Relaxed point defects in Bi2Mo3O12 (P21/c)

Each is one defect in a periodic cell, named by the atoms that it adds and removes. Nearby atoms may have rearranged, and its site needn't be the most stable one. Unless it was free, the lattice is the bulk crystal's, which may come from another functional.

Ge in place of one O atom (Bi16GeMo24O95, charge +3, atomic moments summing to 0.9 μB), loosely relaxed in r2SCAN:
136
Lattice="4.9268 0 -10.8833 7.7082 -11.4661 -0.0292 -7.7082 -11.4661 0.0292" pbc="T T T"
O 2.555 -6.432 -10.659
O 2.483 -17.971 -10.59
O 5.726 -12.095 -10.159
O 10.607 -9.196 -10.15
O 2.754 -9.099 -10.227
Bi 3.851 -15.706 -10.122
O 1.667 -14.846 -10.121
O 9.409 -14.826 -10.135
Mo 4.11 -10.187 -10.066
O 5.472 -9.132 -10.134
Bi 3.854 -4.229 -10.056
Mo 4.343 -21.591 -10.015
O 5.604 -20.383 -9.994
O -1.95 -12.022 -10.013
O 2.045 -11.761 -9.887
O 9.719 -11.838 -9.875
Mo 7.705 -15.509 -9.795
Mo -0.012 -15.526 -9.678
O 5.328 -17.72 -9.495
O 5.939 -14.944 -9.407
O 5.917 -3.525 -9.262
O 5.362 -6.488 -9.182
O 3.625 -13.846 -8.849
Mo 1.945 -13.013 -8.748
Mo 9.64 -13.001 -8.671
O 3.633 -2.379 -8.736
O 8.016 -16.672 -8.58
O 7.912 -13.679 -8.584
O 0.191 -13.648 -8.618
O 0.369 -16.683 -8.463
O 4.206 -10.945 -8.377
O -3.389 -10.905 -8.296
Bi 1.765 -7.242 -8.329
Bi 1.679 -18.701 -8.202
Bi 5.703 -13.029 -8.166
O 3.208 -16.617 -8.074
Bi -2.064 -13.093 -8.094
O 3.161 -5.15 -8.139
Mo 5.445 -18.587 -7.971
O 7.156 -10.931 -7.935
O 3.965 -19.604 -7.69
O 3.755 -8.214 -7.738
O 7.253 -7.881 -7.668
O -0.623 -7.792 -7.707
Mo 5.435 -7.338 -7.667
O 2.083 -12.246 -7.172
O 1.34 -9.306 -7.235
O 9.847 -12.123 -7.145
O 9.241 -9.247 -7.067
Mo 7.46 -9.807 -6.687
O 5.297 -17.437 -6.649
O 4.702 -14.759 -6.471
O 5.128 -6.165 -6.477
Bi 3.577 -21.619 -6.384
Mo 3.442 -15.93 -6.388
Bi 3.598 -10.124 -6.425
O 5.674 -9.191 -6.386
O 1.919 -6.353 -6.353
Mo 3.211 -4.524 -6.399
O 1.902 -3.402 -6.328
O 1.857 -17.809 -6.16
O 4.601 -3.496 -6.226
O 2.032 -14.976 -6.101
O -1.813 -9.492 -6.149
Mo -0.05 -9.292 -6.047
O -2.927 -12.262 -5.695
O 4.842 -12.054 -5.699
O 7.734 -10.858 -5.299
O 0.335 -10.767 -5.189
O 0.361 -8.004 -4.843
O 0.206 -19.68 -4.74
O -0.831 -13.907 -4.661
O 6.779 -13.826 -4.694
O 3.016 -19.748 -4.568
Mo 1.624 -18.692 -4.582
O 3.797 -16.707 -4.65
Bi 1.348 -13.044 -4.637
O 3.144 -5.258 -4.596
Bi 1.332 -1.53 -4.591
Ge 5.213 -18.077 -4.47
O 3.232 -8.245 -4.516
Mo 2.095 -6.985 -4.549
O -0.522 -16.934 -4.417
Mo -2.559 -13.266 -4.284
Mo 5.185 -13.06 -4.279
O -1.026 -5.333 -4.24
O 3.471 -13.769 -3.922
O -4.332 -13.807 -3.849
O -4.894 -10.911 -3.84
O 2.941 -10.85 -3.747
O 1.132 -14.906 -3.353
O 1.015 -3.446 -3.316
Mo -0.584 -15.737 -3.236
O -2.33 -15.097 -3.126
O -2.206 -12.091 -3.089
O 1.753 -17.762 -3.015
O 5.548 -11.929 -3.049
Mo -0.668 -4.143 -2.983
O 5.461 -14.787 -2.752
Bi -0.787 -10.088 -2.752
Bi 6.935 -9.933 -2.844
O 1.665 -6.296 -2.835
O 8.412 -12.142 -2.677
Bi 3.148 -15.627 -2.626
O 0.72 -12.124 -2.636
Bi 3.145 -4.245 -2.595
Mo -4.747 -9.99 -2.353
O -3.026 -6.391 -2.432
O 4.578 -6.311 -2.351
O 1.381 -20.463 -2.346
O -2.996 -9.38 -2.325
Mo 3.008 -10.003 -2.228
O 4.79 -9.369 -2.207
O 1.327 -9.134 -2.25
O -0.368 -16.592 -1.704
O -0.964 -19.448 -1.599
O -1.001 -8.09 -1.612
O -0.443 -5.092 -1.553
Mo 4.955 -7.491 -1.168
O 2.777 -11.201 -1.05
O -5.003 -11.112 -1.099
Mo -2.729 -7.537 -1.097
Bi 1.092 -18.63 -0.96
O -0.482 -13.966 -0.901
O 2.256 -13.916 -0.923
Mo 0.86 -12.858 -0.94
O 7.213 -10.856 -0.866
Bi 1.111 -7.293 -0.928
Mo 0.866 -1.281 -0.897
O -5.483 -13.82 -0.818
O -0.788 -11.021 -0.829
O 3.234 -8.17 -0.809
O -0.457 -2.41 -0.798
O -4.424 -8.108 -0.745
O 2.483 -16.533 -0.336
O 2.394 -5.062 -0.219

Zn in place of one Bi atom (Bi15Mo24O96Zn, charge -1), loosely relaxed in r2SCAN:
136
Lattice="4.9268 0 -10.8833 7.7082 -11.4661 -0.0292 -7.7082 -11.4661 0.0292" pbc="T T T"
O 2.563 -6.433 -10.661
O 2.545 -17.895 -10.609
O 9.527 -14.665 -10.208
O 10.502 -9.104 -10.171
Mo 7.756 -15.316 -10.138
O 1.705 -14.853 -10.078
O 2.784 -9.152 -10.103
Mo 4.157 -21.63 -9.992
O 5.496 -20.515 -10.041
O -2.092 -12.029 -10.004
O 5.459 -12.014 -10.001
Mo 4.184 -10.167 -9.959
O 5.49 -9.028 -9.996
Bi 3.861 -4.241 -10.031
Bi 3.855 -15.812 -9.926
O 2.253 -11.854 -9.878
O 9.96 -11.74 -9.93
Mo -0.021 -15.479 -9.705
O 5.976 -14.958 -9.488
O 5.927 -3.469 -9.273
O 5.281 -17.839 -9.163
O 5.324 -6.384 -9.17
O 8.033 -16.686 -9.128
O 7.909 -13.585 -8.829
Mo 9.694 -12.964 -8.774
Mo 1.991 -13.02 -8.668
O 3.643 -2.371 -8.681
O 3.638 -13.927 -8.635
O 0.202 -13.593 -8.646
O 0.314 -16.635 -8.484
Bi 1.722 -7.23 -8.283
Bi 1.69 -18.693 -8.196
O -3.486 -10.837 -8.238
O 4.218 -10.819 -8.231
Bi 5.75 -13.067 -8.145
O 3.119 -5.113 -8.061
O 3.148 -16.634 -7.964
Bi -1.984 -12.98 -8.045
O -0.633 -10.889 -7.836
O 7.044 -10.914 -7.828
O 7.202 -7.874 -7.682
O -0.495 -7.842 -7.709
Mo 5.444 -7.245 -7.652
O 3.769 -19.584 -7.594
Mo 5.445 -18.717 -7.645
O 3.774 -8.107 -7.608
O 9.716 -12.167 -7.223
O 2.075 -12.147 -7.163
O 1.486 -9.205 -7.075
O 9.174 -9.239 -7.059
Mo 7.41 -9.77 -6.603
Mo -0.271 -9.738 -6.618
O 5.252 -6.059 -6.454
O 5.299 -17.558 -6.426
Bi 3.551 -21.43 -6.301
Bi 3.541 -9.98 -6.304
O 1.718 -6.262 -6.3
Mo 3.177 -4.427 -6.335
O 1.838 -3.323 -6.262
O 1.716 -17.757 -6.241
Mo 3.154 -15.931 -6.213
O 1.838 -14.782 -6.212
O -1.999 -9.079 -6.231
O 5.689 -9.105 -6.219
O 4.561 -3.398 -6.209
O 4.555 -14.92 -6.082
O -2.858 -12.173 -5.642
O 4.818 -12.239 -5.648
O 0.071 -10.754 -5.229
O 7.739 -10.817 -5.221
O 0.295 -19.616 -4.704
O -0.797 -13.847 -4.657
O 0.315 -8.072 -4.72
O 3.025 -19.652 -4.621
O 6.885 -13.911 -4.589
O 3.028 -8.127 -4.646
Mo 1.69 -7.025 -4.588
O 3.13 -5.185 -4.625
Mo 1.67 -18.557 -4.539
O 3.062 -16.66 -4.533
Bi 1.405 -13.044 -4.507
Bi 1.329 -1.556 -4.535
O -0.419 -5.421 -4.361
O -0.339 -16.876 -4.324
Mo -2.49 -13.196 -4.248
Mo 5.149 -13.231 -4.228
O -4.274 -13.743 -3.811
O 3.425 -13.758 -3.722
O -4.835 -10.8 -3.667
O 2.906 -10.789 -3.697
O 1.123 -14.81 -3.173
Mo -0.595 -4.229 -3.168
O 1.114 -3.375 -3.236
Mo -0.501 -15.695 -3.115
O -2.272 -15.054 -3.119
O 5.355 -15.121 -3.101
O -2.14 -12.039 -3.034
O 5.55 -12.043 -3.049
O 1.738 -6.344 -2.862
O 1.663 -17.952 -2.839
Zn 3.255 -15.64 -2.831
Bi 6.94 -9.979 -2.813
Bi -0.741 -9.936 -2.81
Bi 3.22 -4.217 -2.658
O 8.428 -12.091 -2.609
O 0.69 -12.031 -2.625
O -3.115 -6.33 -2.394
O 4.63 -6.297 -2.379
Mo 2.995 -9.913 -2.192
O -2.938 -9.351 -2.213
O 4.774 -9.306 -2.24
O 1.333 -9.036 -2.21
O 1.311 -20.598 -2.116
Mo -4.704 -9.97 -2.139
O -0.957 -19.459 -1.583
O -0.387 -16.563 -1.59
O -0.966 -7.982 -1.629
O -0.385 -5.082 -1.632
Mo -2.749 -7.447 -1.182
Mo 4.972 -7.448 -1.159
O -4.881 -11.169 -0.95
O 2.784 -11.046 -0.955
Bi 1.071 -18.74 -0.884
O 2.771 -16.056 -0.874
O -0.604 -13.89 -0.897
Mo 0.642 -12.696 -0.895
Bi 1.053 -7.18 -0.906
Mo 0.77 -1.311 -0.86
O -0.624 -10.871 -0.843
O 7.04 -10.917 -0.848
O -4.459 -8.126 -0.765
O 3.252 -8.074 -0.789
O -0.558 -2.429 -0.817
O -5.556 -13.817 -0.703
O 2.098 -13.592 -0.651
O 2.4 -5.035 -0.247

Zn in place of one Bi atom (Bi15Mo24O96Zn, charge +1), loosely relaxed in r2SCAN:
136
Lattice="4.9268 0 -10.8833 7.7082 -11.4661 -0.0292 -7.7082 -11.4661 0.0292" pbc="T T T"
O 2.493 -17.875 -10.627
O 2.533 -6.44 -10.628
O 5.568 -20.489 -10.154
O 5.552 -9.057 -10.16
O 10.522 -9.071 -10.165
Mo 4.216 -21.563 -10.055
Bi 3.774 -15.598 -10.081
O 9.404 -14.832 -10.144
O 1.688 -14.741 -10.114
O -1.945 -11.974 -10.067
O 5.612 -12.013 -10.104
O 2.848 -9.096 -10.107
Bi 3.886 -4.173 -10.109
O 9.771 -11.806 -10.027
Mo 4.215 -10.154 -10.046
O 2.133 -11.725 -9.838
Mo -0.016 -15.462 -9.704
Mo 7.656 -15.506 -9.734
O 5.9 -15.007 -9.282
O 5.939 -3.471 -9.273
O 5.504 -6.458 -9.215
Mo 9.625 -13.015 -8.865
O 7.85 -13.608 -8.781
O 3.625 -2.358 -8.818
O 3.623 -13.795 -8.726
Mo 1.945 -12.94 -8.67
O 0.175 -13.548 -8.641
O 8.04 -16.681 -8.544
O 0.415 -16.639 -8.529
O -3.489 -10.857 -8.372
Bi 1.962 -7.123 -8.362
Bi 1.873 -18.7 -8.28
O 4.316 -10.841 -8.298
O 4.225 -19.149 -8.134
O 3.271 -16.572 -8.074
Bi -2.015 -12.921 -8.092
Bi 5.706 -12.938 -8.145
O 3.21 -5.171 -8.124
O 7.211 -10.865 -7.861
O 3.897 -8.06 -7.653
O 7.422 -7.863 -7.694
Mo 5.63 -7.248 -7.663
O -0.772 -10.736 -7.557
O -0.68 -7.877 -7.351
O 9.705 -12.198 -7.298
O 1.596 -9.278 -7.192
O 2.05 -12.123 -7.125
O 9.44 -9.315 -7.043
Mo 5.319 -19.095 -6.782
Zn 3.206 -22.121 -6.717
Mo 7.632 -9.728 -6.65
Mo 0.013 -9.663 -6.479
O 5.426 -6.013 -6.532
O 1.871 -14.812 -6.391
Mo 3.201 -4.426 -6.382
O 1.853 -3.362 -6.367
O 2.104 -17.89 -6.271
Mo 3.204 -15.926 -6.336
Bi 3.793 -9.965 -6.341
O 5.832 -9.047 -6.324
O 1.887 -6.278 -6.31
O 4.55 -3.341 -6.282
O 5.032 -17.585 -6.06
O 4.572 -14.877 -6.127
O -3.223 -9.164 -5.921
O -3.291 -12.05 -5.803
O 4.874 -12.141 -5.742
O -1.847 -9.07 -5.338
O -0.945 -13.428 -5.247
O 7.79 -10.77 -5.24
O 0.365 -10.716 -5.118
O 0.443 -19.538 -4.812
O 0.465 -8.094 -4.842
O 6.899 -13.847 -4.666
Bi 1.266 -12.951 -4.696
O 2.971 -16.564 -4.551
O 3.177 -8.095 -4.601
Mo 1.837 -7.014 -4.598
O 3.193 -5.135 -4.649
Bi 1.356 -1.452 -4.572
Mo 1.757 -18.452 -4.476
Mo -2.573 -13.052 -4.524
O -0.415 -5.399 -4.453
O -0.523 -17.003 -4.387
Mo 5.159 -13.187 -4.325
O 3.031 -19.496 -4.048
O -4.28 -13.715 -3.888
O 3.38 -13.676 -3.883
O -4.944 -10.739 -3.816
O 2.899 -10.752 -3.737
O 0.933 -14.818 -3.364
O -2.12 -14.895 -3.337
O -2.171 -11.92 -3.304
Mo -0.566 -4.186 -3.288
O 1.143 -3.354 -3.321
O 5.36 -15.032 -3.224
Mo -0.578 -15.844 -3.149
O 5.511 -12.037 -3.113
O 1.755 -6.296 -2.909
O 1.521 -17.636 -2.8
Bi -0.824 -9.915 -2.823
Bi 6.905 -9.946 -2.822
O 0.641 -12.124 -2.673
O 8.38 -12.075 -2.676
Bi 3.207 -4.106 -2.706
Bi 3.165 -15.577 -2.647
O 4.596 -17.656 -2.387
O 4.589 -6.284 -2.398
Mo -4.767 -9.859 -2.331
O 1.241 -20.482 -2.214
Mo 2.947 -9.941 -2.204
O 4.731 -9.353 -2.177
O -2.962 -9.305 -2.232
O 1.315 -9.016 -2.248
O -1.01 -7.935 -1.66
O -0.433 -5.001 -1.745
O -1.023 -19.44 -1.626
O -0.584 -16.591 -1.548
Mo -2.775 -7.408 -1.207
Mo 4.932 -7.433 -1.18
O -4.986 -11.048 -1.132
O 2.635 -11.15 -1.041
Bi 1.032 -18.683 -0.919
O 2.099 -13.83 -0.85
Mo 0.736 -12.761 -0.95
O -0.722 -10.902 -0.869
O 7.021 -10.915 -0.882
O -4.497 -8.029 -0.854
Bi 1.086 -7.203 -0.921
Mo 0.821 -1.259 -0.907
O -0.611 -13.864 -0.818
O -5.512 -13.778 -0.825
O 3.205 -8.08 -0.793
O -0.515 -2.378 -0.784
O 2.385 -16.501 -0.256
O 2.413 -4.972 -0.267

Zn in place of one Bi atom (Bi15Mo24O96Zn, atomic moments summing to 0.9 μB), loosely relaxed in r2SCAN:
136
Lattice="4.9268 0 -10.8833 7.7082 -11.4661 -0.0292 -7.7082 -11.4661 0.0292" pbc="T T T"
O 2.539 -6.44 -10.661
O 2.494 -17.877 -10.64
O 5.543 -9.057 -10.156
O 10.527 -9.076 -10.174
Mo 4.223 -21.567 -10.06
O 5.579 -20.5 -10.146
Bi 3.768 -15.607 -10.082
O 9.398 -14.832 -10.118
O 1.684 -14.748 -10.089
O -1.921 -11.971 -10.07
O 5.628 -12.008 -10.097
O 2.827 -9.097 -10.083
Bi 3.868 -4.198 -10.084
O 9.74 -11.822 -10.015
Mo 4.202 -10.152 -10.044
O 2.089 -11.75 -9.808
Mo -0.024 -15.478 -9.7
Mo 7.645 -15.509 -9.714
O 5.886 -15.003 -9.281
O 5.936 -3.483 -9.286
O 5.492 -6.464 -9.211
Mo 9.616 -13.025 -8.844
O 3.62 -2.356 -8.817
O 3.62 -13.793 -8.728
O 7.843 -13.624 -8.743
O 0.168 -13.56 -8.611
Mo 1.932 -12.958 -8.632
O 0.398 -16.654 -8.524
O 8.012 -16.678 -8.526
O -3.498 -10.878 -8.38
Bi 1.883 -18.734 -8.276
O 4.287 -10.854 -8.305
Bi 1.913 -7.239 -8.317
O 4.217 -19.198 -8.115
O 3.298 -16.599 -8.094
Bi -2.026 -12.915 -8.09
Bi 5.687 -12.933 -8.122
O 3.228 -5.162 -8.108
O 7.203 -10.871 -7.873
O 7.42 -7.87 -7.713
Mo 5.627 -7.258 -7.66
O 3.891 -8.067 -7.647
O -0.792 -10.806 -7.528
O -0.672 -7.832 -7.41
O 9.705 -12.192 -7.28
O 2.058 -12.112 -7.092
O 1.624 -9.227 -7.144
O 9.428 -9.309 -7.045
Mo 5.34 -19.099 -6.784
Zn 3.196 -22.103 -6.712
Mo 7.6 -9.729 -6.658
O 1.893 -14.798 -6.499
Mo -0.086 -9.66 -6.479
O 5.437 -6.029 -6.518
Mo 3.197 -15.921 -6.362
Bi 3.679 -9.957 -6.354
O 5.826 -9.049 -6.352
Mo 3.199 -4.424 -6.389
O 1.853 -3.351 -6.377
O 2.072 -17.871 -6.288
O 1.878 -6.281 -6.317
O 4.556 -3.343 -6.267
O 5.015 -17.599 -6.059
O 4.581 -14.892 -6.141
O -3.228 -9.164 -5.909
O 4.897 -12.175 -5.753
O -3.282 -12.058 -5.815
O -0.924 -13.411 -5.262
O -1.883 -9.05 -5.285
O 7.784 -10.772 -5.248
O 0.396 -10.727 -5.019
O 0.411 -19.532 -4.799
O 0.422 -8.07 -4.825
O 6.925 -13.86 -4.652
Bi 1.24 -12.783 -4.712
O 3.179 -5.141 -4.652
O 2.915 -16.522 -4.567
O 3.137 -8.112 -4.607
Mo 1.808 -7.011 -4.6
Bi 1.357 -1.453 -4.579
Mo 1.71 -18.417 -4.49
Mo -2.561 -13.063 -4.538
O -0.388 -5.396 -4.466
O -0.384 -16.976 -4.431
Mo 5.165 -13.188 -4.318
O 2.995 -19.455 -4.083
O -4.266 -13.715 -3.884
O 3.407 -13.656 -3.873
O -4.939 -10.711 -3.838
O 2.921 -10.768 -3.727
O -2.103 -14.911 -3.386
O 0.929 -14.786 -3.292
O -2.161 -11.925 -3.317
Mo -0.555 -4.182 -3.297
O 1.162 -3.354 -3.315
Mo -0.544 -15.835 -3.164
O 5.37 -15.041 -3.236
O 5.54 -12.023 -3.12
Bi -0.778 -9.953 -2.863
O 1.753 -6.305 -2.904
O 1.547 -17.63 -2.775
Bi 6.925 -9.946 -2.834
Bi 3.149 -15.561 -2.658
O 8.402 -12.073 -2.671
Bi 3.219 -4.112 -2.72
O 0.637 -12.08 -2.644
O 4.601 -17.646 -2.418
O 4.603 -6.291 -2.421
Mo -4.745 -9.85 -2.342
O -2.956 -9.29 -2.269
O 1.257 -20.481 -2.203
Mo 2.971 -9.939 -2.199
O 4.754 -9.345 -2.203
O 1.32 -9.04 -2.241
O -0.42 -4.992 -1.751
O -0.996 -7.927 -1.666
O -1.005 -19.439 -1.623
O -0.593 -16.588 -1.57
O -4.945 -11.053 -1.152
Mo -2.758 -7.393 -1.236
Mo 4.948 -7.436 -1.196
O 2.688 -11.142 -1.029
Bi 1.068 -18.678 -0.908
Mo 0.727 -12.759 -0.928
O 7.022 -10.915 -0.882
O -4.484 -8.028 -0.864
Bi 1.078 -7.215 -0.925
Mo 0.836 -1.267 -0.907
O -0.627 -13.851 -0.807
O -5.498 -13.786 -0.822
O 2.093 -13.819 -0.837
O -0.75 -10.909 -0.85
O 3.22 -8.092 -0.817
O -0.503 -2.376 -0.781
O 2.386 -16.495 -0.251
O 2.428 -4.985 -0.269

Zn in place of one Bi atom (Bi15Mo24O96Zn, charge +3, atomic moments summing to 1.7 μB), loosely relaxed in r2SCAN:
136
Lattice="4.9268 0 -10.8833 7.7082 -11.4661 -0.0292 -7.7082 -11.4661 0.0292" pbc="T T T"
O 2.356 -6.456 -10.866
O 2.521 -17.901 -10.618
Bi 3.861 -15.641 -10.18
O 1.741 -14.801 -10.19
O 2.675 -9.13 -10.246
O 5.38 -20.513 -10.1
O 9.473 -14.679 -10.077
O -2.034 -11.986 -10.075
Mo 4.049 -21.616 -9.986
O 5.48 -11.952 -9.98
O 10.328 -9.071 -9.993
Bi 3.906 -4.197 -10.017
Mo 7.736 -15.346 -9.909
O 2.309 -11.708 -9.932
Mo 4.221 -10.335 -9.91
O 5.345 -9.063 -9.866
O 9.83 -11.754 -9.837
Mo 0.016 -15.479 -9.75
O 5.96 -14.902 -9.442
O 5.286 -6.406 -9.316
O 5.951 -3.487 -9.317
O 5.265 -17.9 -9.068
O 7.99 -16.687 -8.878
O 3.645 -13.848 -8.756
O 0.216 -13.579 -8.785
Mo 1.99 -12.974 -8.803
O 7.889 -13.598 -8.669
Mo 9.681 -12.973 -8.672
O 3.664 -2.342 -8.692
O 0.393 -16.597 -8.531
Bi 1.764 -19.026 -8.436
O -3.473 -10.899 -8.286
O 4.18 -10.872 -8.207
Bi 1.675 -7.156 -8.152
O 3.219 -16.37 -8.1
Bi -1.953 -12.966 -8.088
Bi 5.729 -13.038 -8.064
O 3.181 -5.137 -7.989
O 7.212 -8.007 -7.923
O 7.014 -10.981 -7.812
O -0.604 -10.863 -7.841
Mo 5.491 -7.284 -7.798
O 3.766 -19.676 -7.615
Mo 5.392 -18.746 -7.566
O 3.77 -8.073 -7.586
O -0.513 -7.808 -7.588
O 2.014 -12.249 -7.235
O 9.793 -12.131 -7.129
O 9.188 -9.296 -7.096
O 1.481 -9.155 -7.01
Mo 7.392 -9.799 -6.617
Mo -0.286 -9.728 -6.604
O 5.511 -6.097 -6.61
O 5.023 -17.573 -6.361
Mo 3.235 -16.037 -6.378
Bi 3.561 -21.608 -6.298
O 5.706 -9.096 -6.26
Mo 3.225 -4.343 -6.328
O 1.885 -3.236 -6.312
Bi 3.53 -9.835 -6.194
O -2.023 -9.116 -6.202
O 1.585 -6.177 -6.238
O 4.641 -3.349 -6.23
O 1.908 -14.949 -6.07
O 4.567 -15.065 -5.855
O 2.244 -17.649 -5.845
O -2.817 -12.144 -5.747
O 4.738 -12.343 -5.641
O 7.714 -10.822 -5.224
O 0.078 -10.742 -5.204
O 0.201 -19.63 -4.893
O -0.754 -13.864 -4.778
O 2.996 -8.079 -4.697
O 0.264 -8.03 -4.659
O 3.184 -5.146 -4.666
O 6.88 -13.878 -4.591
Bi 1.427 -13.09 -4.629
Mo 1.637 -6.984 -4.569
Mo 1.627 -18.733 -4.478
Bi 1.339 -1.51 -4.541
O 2.938 -19.881 -4.385
O -0.362 -16.898 -4.424
Mo -2.449 -13.203 -4.36
O -0.485 -5.342 -4.275
Mo 5.161 -13.257 -4.196
O -4.228 -13.72 -3.897
O -4.895 -10.944 -3.787
O 2.877 -10.715 -3.678
O 4.01 -17.084 -3.569
O 3.404 -13.758 -3.639
O 4.808 -17.954 -3.275
Mo -0.517 -15.721 -3.221
O -2.24 -15.024 -3.194
O 1.109 -14.803 -3.209
O -2.068 -12.05 -3.151
O 1.151 -3.313 -3.205
O 5.519 -12.01 -3.062
Mo -0.548 -4.164 -3.055
O 1.59 -17.948 -2.897
O 5.468 -15.001 -2.913
Bi -0.701 -9.984 -2.923
O 1.76 -6.251 -2.881
Bi 6.852 -10.04 -2.8
O 0.667 -12.052 -2.671
Bi 3.249 -4.15 -2.691
O 8.357 -12.048 -2.567
O 4.643 -6.25 -2.423
Mo -4.744 -9.993 -2.316
O -2.934 -9.514 -2.273
O 1.291 -8.954 -2.268
O 1.248 -20.595 -2.212
Zn 2.867 -14.9 -2.166
Mo 2.911 -9.855 -2.165
O 4.712 -9.283 -2.185
O -0.413 -16.558 -1.673
O -1.079 -7.951 -1.679
O -1.001 -19.468 -1.567
O -0.309 -5.087 -1.533
Mo 4.934 -7.408 -1.208
O -4.921 -11.108 -1.056
O -4.46 -8.122 -1.036
Bi 1.011 -18.786 -0.907
Mo 0.709 -12.608 -0.938
O 2.57 -10.995 -0.939
O -0.547 -10.851 -0.852
Bi 1.076 -7.008 -0.925
Mo 0.829 -1.339 -0.867
O -5.482 -13.823 -0.761
O -0.543 -13.808 -0.844
O 6.802 -10.902 -0.785
O 3.196 -8.002 -0.805
O -0.499 -2.469 -0.768
O 2.656 -16.092 -0.659
O 2.178 -13.55 -0.74
Mo -2.633 -8.001 -0.742
O 2.418 -5.064 -0.286

Zn in place of one Bi atom (Bi15Mo24O96Zn, charge +2, atomic moments summing to 0.8 μB), loosely relaxed in r2SCAN:
136
Lattice="4.9268 0 -10.8833 7.7082 -11.4661 -0.0292 -7.7082 -11.4661 0.0292" pbc="T T T"
O 2.407 -6.479 -10.824
O 2.498 -17.886 -10.556
O 2.697 -9.159 -10.288
O 9.502 -14.636 -10.163
O 5.472 -20.46 -10.092
Mo 7.765 -15.311 -10.059
O 1.738 -14.857 -10.119
O -1.963 -11.997 -10.058
O 10.439 -9.051 -10.066
Mo 4.123 -21.561 -9.996
Bi 3.864 -15.771 -10.039
O 5.457 -11.992 -9.97
Bi 3.899 -4.17 -10.028
O 2.321 -11.765 -9.913
O 9.843 -11.721 -9.871
Mo 4.237 -10.352 -9.914
O 5.377 -9.093 -9.884
Mo -0.002 -15.499 -9.71
O 5.987 -14.936 -9.463
O 5.948 -3.485 -9.3
O 5.303 -6.427 -9.233
O 5.284 -17.861 -9.103
O 8.041 -16.667 -9.044
O 0.219 -13.604 -8.754
Mo 2.009 -13.034 -8.79
O 3.662 -13.917 -8.73
O 7.91 -13.595 -8.72
Mo 9.687 -12.942 -8.713
O 3.666 -2.323 -8.706
O 0.347 -16.621 -8.469
O -3.444 -10.879 -8.289
Bi 1.714 -18.768 -8.169
O 4.166 -10.865 -8.205
Bi 1.683 -7.141 -8.159
Bi 5.758 -13.11 -8.082
Bi -1.957 -12.941 -8.083
O 3.157 -16.537 -7.982
O 3.152 -5.113 -8.003
O -0.589 -10.874 -7.828
O 7.038 -10.933 -7.839
O 7.216 -7.908 -7.743
Mo 5.456 -7.264 -7.697
O 3.796 -19.657 -7.628
Mo 5.408 -18.733 -7.605
O 3.751 -8.088 -7.588
O -0.51 -7.798 -7.625
O 2.043 -12.326 -7.212
O 9.786 -12.118 -7.162
O 9.179 -9.251 -7.014
O 1.475 -9.151 -7.017
Mo 7.395 -9.796 -6.603
Mo -0.273 -9.726 -6.598
O 5.347 -6.059 -6.52
O 5.092 -17.55 -6.387
Bi 3.561 -21.587 -6.33
Mo 3.409 -16.053 -6.255
O 5.671 -9.104 -6.257
Mo 3.224 -4.363 -6.318
O 1.883 -3.261 -6.286
O 4.687 -14.902 -6.208
Bi 3.543 -9.879 -6.196
O -2 -9.102 -6.208
O 1.601 -6.175 -6.238
O 4.624 -3.347 -6.211
O 2.027 -17.879 -6.058
O 2.025 -15.084 -5.867
O -2.831 -12.151 -5.724
O 4.808 -12.199 -5.571
O 7.683 -10.86 -5.233
O 0.084 -10.744 -5.196
O 0.14 -19.704 -4.767
O -0.785 -13.88 -4.78
O 3.034 -8.082 -4.685
O 0.305 -8.03 -4.671
Bi 1.399 -13.112 -4.583
Mo 1.678 -6.992 -4.567
O 3.173 -5.157 -4.64
Mo 1.603 -18.801 -4.515
O 6.841 -13.869 -4.519
Bi 1.331 -1.53 -4.522
O 2.928 -19.939 -4.391
O -0.458 -16.885 -4.346
Mo -2.458 -13.217 -4.35
O 3.598 -16.597 -4.186
O -0.596 -5.343 -4.238
Mo 5.16 -13.153 -4.139
O -4.238 -13.746 -3.875
O 4.381 -17.6 -3.783
O -4.894 -10.979 -3.786
O 3.417 -13.709 -3.697
O 2.898 -10.688 -3.651
O 1.117 -14.828 -3.175
O 1.115 -3.352 -3.213
Mo -0.52 -15.733 -3.118
O -2.226 -15.007 -3.086
O -2.06 -12.067 -3.14
O 1.591 -17.928 -2.972
Mo -0.617 -4.159 -3.032
O 5.385 -14.987 -2.859
O 5.513 -11.968 -2.949
Bi -0.694 -10.039 -2.915
O 1.739 -6.265 -2.868
Bi 6.87 -9.988 -2.781
O 0.687 -12.074 -2.676
Bi 3.224 -4.153 -2.663
Zn 3.103 -15.306 -2.552
O 8.375 -12.069 -2.582
Mo -4.734 -10 -2.338
O -2.923 -9.58 -2.261
O 4.634 -6.263 -2.344
O 1.269 -20.575 -2.223
O 1.28 -8.97 -2.226
Mo 2.924 -9.853 -2.122
O 4.729 -9.286 -2.122
O -1.107 -7.912 -1.753
O -0.38 -16.606 -1.584
O -0.99 -19.444 -1.543
O -0.338 -5.073 -1.516
O -4.955 -11.099 -1.063
O -4.418 -8.076 -1.095
Mo 4.937 -7.418 -1.128
Bi 1.035 -18.744 -0.949
Mo 0.707 -12.671 -0.927
O 2.592 -11.013 -0.92
O -0.552 -10.888 -0.852
Bi 1.067 -7.041 -0.924
Mo 0.856 -1.319 -0.862
O 2.734 -16.073 -0.8
O -0.536 -13.867 -0.843
O -5.467 -13.83 -0.776
O 6.93 -10.884 -0.791
Mo -2.614 -7.994 -0.763
O 3.178 -8.014 -0.784
O -0.481 -2.444 -0.75
O 2.16 -13.571 -0.661
O 2.407 -5.076 -0.248
